Relaxed structures: amorphous Si68Ge26P6 oxide

A learned potential made each cell by melting and quenching, and DFT then relaxed it at 0 K.

A cell of the glass, with its volume free (Ge9O69P2Si23), relaxed in r2SCAN+rVV10:
103
Lattice="11.3967 0 0 0 11.3967 0 0 0 11.3967" pbc="T T T"
O 6.22 7.689 0.073
Si 11.014 3.096 0.245
O 5.146 5.2 0.377
O 1.703 8.403 0.431
Si 6.34 9.261 0.374
O 2.561 10.954 0.406
O 2.627 4.354 0.739
O 10.405 4.504 0.843
O 4.935 9.747 0.938
O 7.922 3.8 1.076
Si 1.728 9.782 1.24
O 0.095 2.124 1.418
Si 4.028 4.674 1.458
O 7.473 9.487 1.498
Si 3.829 10.768 1.475
O 0.223 10.104 1.708
Si 9.142 4.587 1.861
O 4.629 0.647 2.053
O 4.469 3.311 2.237
O 8.64 6.077 2.246
O 3.769 5.959 2.439
O 2.37 1.599 2.468
O 2.839 9.859 2.475
Si 0.838 1.867 2.819
Si 3.91 1.893 2.833
O 9.328 10.592 2.949
Si 8.017 9.675 2.975
Si 10.942 10.523 3.115
O 9.577 3.875 3.249
O 6.301 6.347 3.447
O 0.115 0.586 3.533
Si 7.876 6.636 3.566
O 0.847 3.201 3.717
O 8.169 8.227 3.676
Ge 4.622 6.226 3.923
O 6.928 10.582 3.86
O 11.168 9.323 4.183
O 4.106 1.757 4.415
Ge 10.921 4.131 4.361
O 0.167 5.732 4.682
O 4.206 4.752 4.757
O 4.244 7.689 4.804
O 8.429 5.813 4.892
O 4.809 10.945 5.076
P 6.283 10.755 5.238
O 6.686 3.778 5.585
O 10.438 3.319 5.806
Si 10.879 9.147 5.772
O 2.234 0.596 5.933
Si 3.86 0.874 5.889
O 6.913 0.596 5.971
Ge 4.962 3.849 6.019
Si 7.549 5.075 6.033
O 9.284 8.895 6.104
O 6.684 9.522 6.075
Si 0.655 6.262 6.18
O 2.29 6.351 6.266
O 0.157 7.805 6.326
Ge 3.412 7.669 6.357
O 11.324 10.567 6.382
O 6.487 6.184 6.527
O 4.329 2.334 6.642
O 2.601 9.138 6.819
Si 0.977 0.287 6.956
O 1.919 3.534 7
Si 8.043 9.263 7.035
Ge 0.161 3.409 7.21
O 4.367 0.098 7.333
O 0.061 5.279 7.299
O 0.18 1.592 7.408
O 8.458 2.118 7.404
O 8.402 4.624 7.363
Si 7.637 0.714 7.466
O 4.578 4.523 7.598
O 4.561 7.714 7.689
O 8.428 10.723 7.65
Ge 6.116 7.038 8
O 7.49 8.178 8.088
Ge 3.231 3.436 8.158
P 8.783 3.405 8.22
O 1.524 10.905 8.305
Si 2.389 9.519 8.4
O 10.235 3.448 8.565
O 6.726 0.86 8.756
Ge 3.82 0.383 8.984
O 2.957 1.902 9.02
O 1.773 8.24 9.182
O 3.613 10.044 9.329
O 7.886 3.468 9.48
O 2.955 4.517 9.517
O 6.019 6.14 9.472
Si 6.396 0.382 10.277
O 4.838 0.691 10.413
O 6.764 10.214 10.512
O 0.739 3.509 10.579
Si 2.165 7.497 10.577
Si 1.908 4.621 10.708
O 1.317 6.128 10.687
O 3.761 7.174 10.65
Si 5.238 6.541 10.851
O 9.811 2.242 10.954
Ge 8.167 2.732 11.121
O 7.205 1.325 11.318

A cell of the glass, with its volume free (Ge8O65P2Si22), relaxed in r2SCAN+rVV10:
97
Lattice="11.3154 0 0 0 11.3154 0 0 0 11.3154" pbc="T T T"
O 7.312 7.929 0.097
Si 6.24 9.126 0.161
O 8.484 1.391 0.292
O 7.12 3.523 0.254
O 4.731 8.611 0.421
Si 1.411 6.009 0.494
Si 8.457 6.965 0.682
O 11.25 3.172 0.938
Si 3.901 7.321 0.905
O 10.012 10.75 0.945
P 7.524 2.383 1.056
O 4.867 6.021 1.084
O 1.907 4.687 1.334
O 6.673 10.17 1.309
O 6.303 1.521 1.541
O 0.554 6.84 1.536
O 9.499 7.834 1.542
O 7.731 5.918 1.669
Si 0.894 3.686 2.154
Ge 6.121 6 2.294
O 3.152 7.762 2.276
O 8.247 2.719 2.442
Si 10.875 7.73 2.389
Ge 6.138 0.033 2.467
O 0.151 9.223 2.536
Si 10.433 10.463 2.472
O 4.437 11.294 2.847
O 1.489 2.403 2.933
O 11.125 0.469 3.015
O 5.875 7.6 3.086
O 11.304 4.441 3.241
O 6.048 4.557 3.281
O 9.155 10.011 3.362
Ge 4.194 7.857 3.646
Ge 7.573 3.807 3.708
Si 0.869 1.277 3.923
O 10.651 7.092 3.858
O 7.014 11.304 3.97
O 8.686 5.074 4.075
Ge 10.378 5.432 4.286
O 2.05 0.286 4.419
Ge 3.636 10.926 4.36
O 3.936 6.432 4.585
O 3.671 9.192 4.595
Si 8.25 10.445 4.624
O 2.853 3.727 4.832
O 11.265 1.748 5.195
O 7.225 2.974 5.197
O 7.624 9.194 5.448
O 9.177 0.034 5.595
O 4.504 0.034 5.793
O 10.616 5.177 5.993
Si 4.648 6.349 6.022
O 6.125 7.007 6.005
P 3.485 3.715 6.134
Si 10.148 1.173 6.242
O 8.794 7.02 6.283
O 4.666 4.759 6.389
Si 7.45 7.891 6.401
O 4.265 2.433 6.521
Si 7.785 3.138 6.727
O 9.17 2.324 6.798
Si 9.427 5.705 6.984
O 3.639 7.023 7.07
O 8.193 4.649 7.157
O 2.46 3.902 7.323
Si 4.249 10.808 7.293
O 10.946 0.649 7.541
O 5.166 9.519 7.55
O 2.716 10.349 7.528
O 6.628 2.57 7.727
O 0.18 9.28 7.809
Si 5.067 2.214 7.949
O 7.3 8.244 7.987
O 4.787 0.662 8.29
O 10.113 6.081 8.395
Si 1.693 9.494 8.469
Si 3.516 7.018 8.681
Si 5.94 8.734 8.714
Ge 10.915 10.72 8.75
Si 2.885 3.955 8.923
O 4.295 3.143 9.037
O 2.384 8.136 8.984
O 3.154 5.523 9.197
O 4.993 7.486 9.213
O 1.151 10.527 9.647
O 9.437 10.78 9.731
O 1.739 3.241 9.828
O 10.219 3.869 9.754
Si 10.309 5.493 9.879
O 6.238 9.719 9.966
O 10.94 1.282 10.449
Ge 0.153 2.94 10.541
O 0.484 5.738 10.504
O 9.209 6.161 10.832
Si 9.685 0.426 11.053
O 2.676 6.871 11.291

A cell of the glass, with its volume free (Ge9O67P2Si22), relaxed in r2SCAN+rVV10:
100
Lattice="11.4089 0 0 0 11.4089 0 0 0 11.4089" pbc="T T T"
Ge 8.081 11.267 0.067
O 0.168 7.857 0.35
O 6.417 0.468 0.449
Ge 10.633 1.965 0.512
O 8.31 9.595 0.579
O 0.603 0.962 0.8
O 6.733 7.44 0.95
P 5.869 1.846 0.955
O 7.146 2.697 1.355
O 4.692 9.059 1.6
O 8.791 0.382 1.699
Si 0.938 7.549 1.735
O 1.882 6.208 1.847
O 9.876 2.796 1.854
O 4.849 1.757 1.988
O 4.517 6.426 1.975
Si 5.526 7.694 1.969
O 2.778 11.308 1.961
O 1.866 8.81 2.076
Si 1.462 0.802 2.187
Ge 8.389 1.952 2.351
Ge 3.294 9.72 2.424
O 1.817 2.31 2.645
Si 3.203 5.938 2.783
O 11.182 7.43 2.83
O 3.382 4.374 3.185
O 8.61 6.981 3.208
O 0.459 0.101 3.279
O 10.378 4.972 3.493
O 6.137 7.822 3.478
Si 10.115 6.576 3.639
Si 2.43 3.232 3.822
O 7.743 2 3.973
O 3.701 9.625 4.136
O 3.06 6.814 4.159
Si 7.487 7.449 4.289
O 10.634 2.443 4.422
O 1.244 4.089 4.542
Ge 11.007 0.751 4.626
Si 11.046 3.985 4.6
O 9.388 0.207 4.928
O 2.979 2.186 4.95
Ge 3.606 8.173 5.092
O 8.071 8.693 5.128
O 10.284 6.952 5.206
Si 8.028 1.068 5.275
O 7.267 6.186 5.298
O 7.084 11.211 5.645
O 0.509 0.308 6.024
O 10.495 4.471 6.044
O 5.069 7.72 6.005
O 2.536 8.483 6.385
Ge 7.981 9.876 6.375
Si 10.355 6.018 6.514
O 7.97 1.985 6.613
Si 3.104 2.085 6.565
Si 7.453 5.835 6.859
O 3.999 0.78 6.961
O 3.617 3.567 6.977
O 6.99 4.321 7.092
O 0.261 6.456 7.286
O 9.481 10.13 7.261
O 8.966 6.147 7.359
O 1.787 2.009 7.544
O 4.139 5.963 7.483
P 5.01 7.254 7.513
O 0.506 9.299 7.482
Ge 0.361 1.044 7.602
O 6.971 9.356 7.658
O 10.476 2.2 7.845
Si 7.304 2.898 7.769
O 6.452 6.742 7.781
Si 2.06 8.983 7.837
Si 3.444 4.655 8.159
Si 10.682 9.874 8.314
Si 3.945 0.043 8.442
O 5.966 2.288 8.436
O 2.715 10.38 8.394
O 4.515 8.251 8.454
O 1.974 5.086 8.672
Si 1.02 6.397 8.702
O 1.921 7.737 8.895
O 11.258 11.331 8.858
O 8.292 3.146 9.047
O 5.274 10.756 8.983
Si 6.651 9.932 9.131
Ge 9.774 2.362 9.424
O 4.223 4.026 9.422
O 3.76 1.328 9.467
Si 4.842 2.537 9.592
O 10.377 8.926 9.59
O 7.765 10.993 9.706
O 11.218 6.347 9.782
O 6.744 8.641 10.11
O 10.912 3.088 10.566
Si 10.528 7.609 10.551
O 9.422 1.129 10.795
O 9.002 7.279 11.009
O 5.464 2.615 11.074
Si 7.711 8.231 11.344

A cell of the glass, with its volume free (Ge8O67P2Si23), relaxed in r2SCAN+rVV10:
100
Lattice="11.4615 0 0 0 11.4615 0 0 0 11.4615" pbc="T T T"
O 0.122 0.289 0.043
O 10.085 9.439 0.034
O 10.061 2.63 0.073
O 7.534 8.761 0.205
Si 9.049 8.245 0.38
O 7.543 1.863 0.613
Si 3.826 7.746 0.647
Si 6.165 9.402 0.734
O 6.313 11.015 0.762
O 3.725 3.753 0.988
Si 2.974 2.309 1.115
Ge 3.248 5.413 1.092
O 1.357 2.522 1.186
O 2.707 8.724 1.293
Si 7.152 0.656 1.612
O 4.362 6.635 1.788
O 9.269 7.802 1.914
O 1.749 5.471 1.971
O 8.589 0.055 2.152
O 5.786 9.003 2.254
O 3.39 1.524 2.461
O 0.409 8.662 2.627
Si 1.974 9.08 2.691
O 6.294 1.195 2.89
O 2.094 10.676 2.895
O 10.778 1.544 3.045
O 10.928 5.943 3.13
Ge 10.541 7.628 3.081
Si 0.924 5.268 3.342
Si 2.724 0.54 3.564
Ge 9.415 0.621 3.6
O 0.732 3.724 3.68
Si 6.345 8.818 3.729
O 2.715 8.309 3.91
O 7.717 9.648 3.873
Si 0.295 2.262 4.136
O 6.661 7.274 4.068
O 1.592 1.344 4.373
Si 6.723 1.474 4.442
O 8.325 1.684 4.464
O 3.843 0.139 4.637
O 1.66 6.005 4.58
O 9.96 8.026 4.691
O 9.954 10.847 4.738
O 5.245 9.366 4.792
O 4.187 6.314 5.033
Si 2.772 7.095 4.977
O 6.009 2.74 5.134
Ge 8.981 9.424 5.055
O 6.348 0.196 5.367
Ge 5.844 6.58 5.43
O 10.911 2.324 5.51
Si 4.969 10.823 5.452
O 6.71 5.141 5.757
Si 6.308 3.722 6.382
O 2.499 7.695 6.443
O 8.256 9.222 6.628
O 6.069 7.587 6.828
O 4.522 10.671 6.983
Si 11.267 2.181 7.071
O 4.922 3.868 7.248
O 7.559 3.268 7.282
O 11.427 0.61 7.426
O 1.22 2.902 7.372
O 1.355 9.782 7.461
O 0.879 5.439 7.57
Si 7.212 8.432 7.599
Si 2.288 8.505 7.794
O 10.102 2.922 7.927
Si 0.736 10.997 8.342
Si 8.662 3.461 8.444
Si 4.821 9.984 8.423
O 6.348 9.463 8.503
O 3.947 2.066 8.556
O 8.049 7.476 8.574
O 3.666 8.844 8.558
P 4.433 3.559 8.717
P 0.531 6.339 8.746
O 10.579 6.937 8.653
Ge 1.388 3.952 8.773
O 3.112 4.375 8.896
O 1.462 7.555 8.866
O 8.835 4.995 8.964
O 1.963 0.141 9.193
Si 9.108 6.539 9.303
O 11.079 10.379 9.333
O 4.672 11.072 9.606
Ge 3.452 0.837 9.708
O 8.184 2.557 9.67
O 5.434 3.824 9.74
O 1.017 2.649 9.947
O 0.677 5.336 9.914
O 9.139 0.301 10.6
Si 10.459 10.825 10.76
O 9.221 6.949 10.86
Si 8.734 1.839 10.982
O 3.118 6.565 11.173
O 3.411 1.376 11.336
Ge 0.241 2.051 11.4
O 4.937 8.698 11.384

A cell of the glass, with its volume free (Ge8O65P2Si22), relaxed in r2SCAN+rVV10:
97
Lattice="11.4334 0 0 0 11.4334 0 0 0 11.4334" pbc="T T T"
O 8.921 8.059 0.201
O 0.593 6.411 0.398
Si 6.275 9.616 0.43
O 7.709 10.402 0.357
O 5.033 10.643 0.377
Si 9.091 9.592 0.704
O 1.149 11.249 0.865
Si 9.693 2.06 1.015
O 4.693 4.042 1.032
Si 4.714 0.64 1.077
Si 1.529 5.258 1.079
O 2.954 5.876 1.548
O 3.308 0.704 1.859
O 6.245 8.885 1.867
O 9.007 0.955 1.978
O 10.343 3.141 2.002
O 5.448 6.424 1.975
Si 4.356 5.248 2.05
Si 1.754 0.473 2.2
O 5.858 0.984 2.201
O 9.325 9.645 2.308
O 0.965 4.588 2.415
O 1.109 1.887 2.655
Si 0.243 3.24 2.911
Si 5.899 7.682 2.893
Ge 9.019 11.123 3.178
O 1.427 10.799 3.341
O 4.359 4.649 3.586
Si 5.953 0.298 3.654
O 4.715 10.701 3.726
O 4.609 8.138 3.82
O 7.102 7.372 3.864
O 7.454 11.212 3.964
O 6.929 5.011 4.201
O 10.355 11.199 4.303
O 9.357 7.338 4.394
O 11.388 3.463 4.477
Si 0.329 10.376 4.454
O 0.134 8.779 4.552
Si 8.107 6.214 4.66
Si 4.472 9.452 4.731
O 5.531 1.369 4.849
Si 5.456 4.869 4.76
O 9.225 4.926 4.799
O 0.137 6.109 5.132
Si 10.737 7.511 5.164
Si 10.724 4.703 5.31
O 3.026 9.441 5.51
O 5.556 3.564 5.83
O 4.981 6.027 5.811
O 5.68 9.698 5.774
O 1.007 10.901 5.859
P 5.972 2.142 6.086
O 7.729 6.441 6.296
O 7.468 1.743 6.383
P 2.335 10.427 6.552
O 8.15 9.3 6.666
O 10.407 7.802 6.751
O 10.791 4.28 6.873
O 3.219 0.057 6.995
Ge 6.165 6.484 7.03
Si 6.58 9.408 7.063
O 5.397 1.718 7.476
Si 9.355 8.698 7.58
O 5.959 8.075 7.745
O 1.779 9.458 7.668
Ge 6.962 0.89 7.971
O 10.261 9.962 8.101
O 6.519 10.67 8.106
Si 11.254 4.122 8.388
O 5.93 5.404 8.376
O 1.406 3.721 8.476
O 8.171 4.073 8.782
O 8.667 7.924 8.829
Ge 0.419 9.715 8.778
O 10.51 2.842 9.082
O 8.049 1.253 9.232
O 11.005 5.5 9.266
Si 6.938 4.845 9.499
O 2.297 6.129 9.606
Ge 8.892 2.757 9.678
O 0.705 11.149 9.727
O 3.907 3.683 9.832
Ge 2.345 4.366 9.782
O 0.35 8.292 9.774
Ge 0.662 6.631 10.08
Ge 7.822 7.673 10.331
O 6.314 3.681 10.422
O 7.464 6 10.488
O 6.323 8.565 10.614
Si 4.893 3.295 11.055
Si 0.019 11.379 11.179
O 4.801 1.714 11.32
O 10.315 10.25 11.34
O 10.765 1.382 11.425
O 8.691 2.814 11.414
O 1.689 4.06 11.397
